Relaxed crystal structures

Ca3CoScO6 (R-3c), relaxed in r2SCAN:
{"group": "R-3c", "cell": {"a": 9.143, "c": 10.495}, "sites": [["Ca", "18e", 0.3684, 0, 0.25], ["Co", "6b", 0, 0, 0], ["Sc", "6a", 0, 0, 0.25], ["O", "36f", 0.0232, 0.178, 0.3883]]}

Ca3CoGaO6 (R-3c), relaxed in r2SCAN:
{"group": "R-3c", "cell": {"a": 9.038, "c": 10.401}, "sites": [["Ca", "18e", 0.3701, 0, 0.25], ["Co", "6b", 0, 0, 0], ["Ga", "6a", 0, 0, 0.25], ["O", "36f", 0.0226, 0.1741, 0.3839]]}

Ca4MnO6 (R-3c), relaxed in r2SCAN:
{"group": "R-3c", "cell": {"a": 9.149, "c": 11.118}, "sites": [["Ca", "18e", 0.3658, 0, 0.25], ["Mn", "6b", 0, 0, 0], ["Ca", "6a", 0, 0, 0.25], ["O", "36f", 0.0284, 0.184, 0.3997]]}

LiCa3AsO6 (R-3c), relaxed in r2SCAN:
{"group": "R-3c", "cell": {"a": 9.081, "c": 10.533}, "sites": [["Ca", "18e", 0.3541, 0, 0.25], ["As", "6b", 0, 0, 0], ["Li", "6a", 0, 0, 0.25], ["O", "36f", 0.0255, 0.1765, 0.3977]]}

Ca6NiO8 (Fm-3m), relaxed in r2SCAN:
{"group": "Fm-3m", "cell": {"a": 9.357}, "sites": [["Ni", "4a", 0, 0, 0], ["Ca", "24d", 0, 0.25, 0.25], ["O", "8c", 0.25, 0.25, 0.25], ["O", "24e", 0.2098, 0, 0]]}
